Relaxed structures: Mo(110) on BeO(10−10) (wurtzite structure)

The metal film is strained to fit the substrate, and the learned potential PET-MAD placed it. DFT then relaxed the substrate's upper half and the film's two nearest planes, with the rest of the film rigid.

The substrate's slab alone (48 Be and 48 O atoms), relaxed in r2SCAN+rVV10:
96
Lattice="0 4.3624 0 -16.1201 0 0 0 0 27.6154" pbc="T T F"
O -13.434 2.053 5.5
O -10.748 2.053 5.5
O -8.061 2.053 5.5
O -5.374 2.053 5.5
O -2.688 2.053 5.5
O -0.001 2.053 5.5
Be -13.434 3.52 5.75
Be -10.747 3.52 5.75
Be -8.06 3.52 5.75
Be -5.374 3.52 5.75
Be -2.687 3.52 5.75
Be -0.001 3.52 5.75
Be -14.777 1.495 6.079
Be -12.091 1.495 6.079
Be -9.404 1.495 6.079
Be -6.717 1.495 6.079
Be -4.031 1.495 6.079
Be -1.344 1.495 6.079
O -14.778 4.211 6.15
O -12.091 4.211 6.15
O -9.404 4.211 6.15
O -6.718 4.211 6.15
O -4.031 4.211 6.15
O -1.344 4.211 6.15
Be -14.777 0.046 7.84
Be -12.091 0.046 7.84
Be -9.404 0.046 7.84
Be -6.717 0.046 7.84
Be -4.03 0.046 7.84
Be -1.344 0.046 7.84
O -14.777 1.653 7.819
O -12.09 1.653 7.819
O -9.403 1.653 7.819
O -6.717 1.653 7.819
O -4.03 1.653 7.819
O -1.343 1.653 7.819
Be -13.433 2.186 8.544
Be -10.747 2.186 8.544
Be -8.06 2.186 8.544
Be -5.373 2.186 8.544
Be -2.687 2.186 8.544
Be 0 2.186 8.544
O -13.433 3.834 8.544
O -10.747 3.834 8.544
O -8.06 3.834 8.544
O -5.373 3.834 8.544
O -2.687 3.834 8.544
O 0 3.834 8.544
Be -13.436 0.004 10.136
Be -10.749 0.004 10.136
Be -8.063 0.004 10.136
Be -5.376 0.004 10.136
Be -2.689 0.004 10.136
Be -0.003 0.004 10.136
O -13.436 1.651 10.136
O -10.749 1.651 10.136
O -8.063 1.651 10.136
O -5.376 1.651 10.136
O -2.689 1.651 10.136
O -0.003 1.651 10.136
Be -14.78 2.225 10.828
Be -12.093 2.225 10.828
Be -9.406 2.225 10.828
Be -6.72 2.225 10.828
Be -4.033 2.225 10.828
Be -1.346 2.225 10.828
O -14.78 3.831 10.845
O -12.093 3.831 10.845
O -9.406 3.831 10.845
O -6.719 3.831 10.845
O -4.033 3.831 10.845
O -1.346 3.831 10.845
O -14.78 2.026 12.523
O -12.094 2.026 12.523
O -9.407 2.026 12.523
O -6.72 2.026 12.523
O -4.034 2.026 12.523
O -1.347 2.026 12.523
Be -14.781 3.671 12.6
Be -12.094 3.671 12.6
Be -9.407 3.671 12.6
Be -6.721 3.671 12.6
Be -4.034 3.671 12.6
Be -1.347 3.671 12.6
Be -13.437 1.335 12.916
Be -10.751 1.335 12.916
Be -8.064 1.335 12.916
Be -5.377 1.335 12.916
Be -2.691 1.335 12.916
Be -0.004 1.335 12.916
O -13.437 4.232 13.167
O -10.751 4.232 13.167
O -8.064 4.232 13.167
O -5.377 4.232 13.167
O -2.691 4.232 13.167
O -0.004 4.232 13.167

The strained film alone (40 Mo atoms), relaxed in r2SCAN+rVV10:
40
Lattice="0 4.3624 0 -16.1201 0 0 0 0 27.6154" pbc="T T F"
Mo -12.935 1.373 15.397
Mo -9.711 1.373 15.397
Mo -6.487 1.373 15.397
Mo -3.263 1.373 15.397
Mo -0.039 1.373 15.397
Mo -14.547 3.554 15.397
Mo -11.323 3.554 15.397
Mo -8.1 3.554 15.397
Mo -4.875 3.554 15.397
Mo -1.651 3.554 15.397
Mo -14.551 1.375 17.541
Mo -11.327 1.375 17.541
Mo -8.103 1.375 17.541
Mo -4.879 1.375 17.541
Mo -1.655 1.375 17.541
Mo -12.939 3.556 17.541
Mo -9.715 3.556 17.541
Mo -6.491 3.556 17.541
Mo -3.267 3.556 17.541
Mo -0.043 3.556 17.541
Mo -12.94 1.378 19.783
Mo -9.716 1.378 19.783
Mo -6.492 1.378 19.783
Mo -3.268 1.378 19.783
Mo -0.044 1.378 19.783
Mo -14.552 3.559 19.783
Mo -11.328 3.559 19.783
Mo -8.104 3.559 19.783
Mo -4.88 3.559 19.783
Mo -1.656 3.559 19.783
Mo -14.552 1.378 22.006
Mo -11.328 1.378 22.006
Mo -8.104 1.378 22.006
Mo -4.88 1.378 22.006
Mo -1.656 1.378 22.006
Mo -12.94 3.559 22.006
Mo -9.716 3.559 22.006
Mo -6.492 3.559 22.006
Mo -3.268 3.559 22.006
Mo -0.044 3.559 22.006
